Relaxed crystal structures

BaZnBe2O4 (P-62c), relaxed in HSE06:
{"group": "P-62c", "cell": {"a": 4.924, "c": 9.166}, "sites": [["Ba", "2c", "1/3", "2/3", 0.25], ["Zn", "2a", 0, 0, 0], ["Be", "4f", "1/3", "2/3", 0.5739], ["O", "2d", "2/3", "1/3", 0.25], ["O", "6g", 0.3809, 0, 0]]}

Na2ZnRhO4 (P2/m), relaxed in HSE06:
{"group": "P2/m", "cell": {"a": 5.324, "b": 3.082, "c": 5.562, "beta": 109.31}, "sites": [["Na", "1a", 0, 0, 0], ["Na", "1e", 0.5, 0.5, 0], ["Zn", "1f", 0, 0.5, 0.5], ["Rh", "1g", 0.5, 0, 0.5], ["O", "2m", 0.2525, 0, 0.6964], ["O", "2n", 0.2826, 0.5, 0.2957]]}

K2ZnGeO4 (Pca21), relaxed in HSE06:
{"group": "Pca2_1", "cell": {"a": 11.173, "b": 5.571, "c": 15.865}, "sites": [["K", "4a", 0.0131, 0.0089, 0], ["K", "4a", 0.0141, 0.5066, 0.3797], ["K", "4a", 0.2322, 0.045, 0.6253], ["K", "4a", 0.2354, 0.543, 0.7581], ["Zn", "4a", 0.0101, 0.0148, 0.2512], ["Zn", "4a", 0.2385, 0.529, 0.5051], ["Ge", "4a", 0.0099, 0.5174, 0.1296], ["Ge", "4a", 0.2355, 0.0253, 0.8752], ["O", "4a", 0.0127, 0.7899, 0.649], ["O", "4a", 0.0244, 0.3212, 0.722], ["O", "4a", 0.0847, 0.3971, 0.5461], ["O", "4a", 0.1015, 0.8897, 0.8411], ["O", "4a", 0.159, 0.5877, 0.1027], ["O", "4a", 0.1744, 0.0876, 0.2873], ["O", "4a", 0.1935, 0.8251, 0.4446], ["O", "4a", 0.1952, 0.2933, 0.9263]]}

Na2ZnPtO4 (P2/m), relaxed in HSE06:
{"group": "P2/m", "cell": {"a": 5.416, "b": 3.085, "c": 5.56, "beta": 109.34}, "sites": [["Na", "1a", 0, 0, 0], ["Na", "1e", 0.5, 0.5, 0], ["Zn", "1f", 0, 0.5, 0.5], ["Pt", "1g", 0.5, 0, 0.5], ["O", "2m", 0.2468, 0, 0.7012], ["O", "2n", 0.2859, 0.5, 0.299]]}

Na2ZnPtO4 (P2/c), relaxed in HSE06:
{"group": "P2/c", "cell": {"a": 5.548, "b": 6.231, "c": 5.36, "beta": 108.67}, "sites": [["Na", "2e", 0, 0.127, 0.25], ["Na", "2e", 0, 0.6193, 0.25], ["Zn", "2f", 0.5, 0.3877, 0.25], ["Pt", "2f", 0.5, 0.8769, 0.25], ["O", "4g", 0.6978, 0.8833, 0.9917], ["O", "4g", 0.705, 0.3585, 0.9773]]}

Na2ZnRhO4 (P2/c), relaxed in HSE06:
{"group": "P2/c", "cell": {"a": 5.553, "b": 6.129, "c": 5.333, "beta": 108.38}, "sites": [["Na", "2e", 0, 0.1247, 0.25], ["Na", "2e", 0, 0.6221, 0.25], ["Zn", "2f", 0.5, 0.3821, 0.25], ["Rh", "2f", 0.5, 0.8772, 0.25], ["O", "4g", 0.6988, 0.8878, 0.9877], ["O", "4g", 0.7032, 0.3548, 0.9781]]}
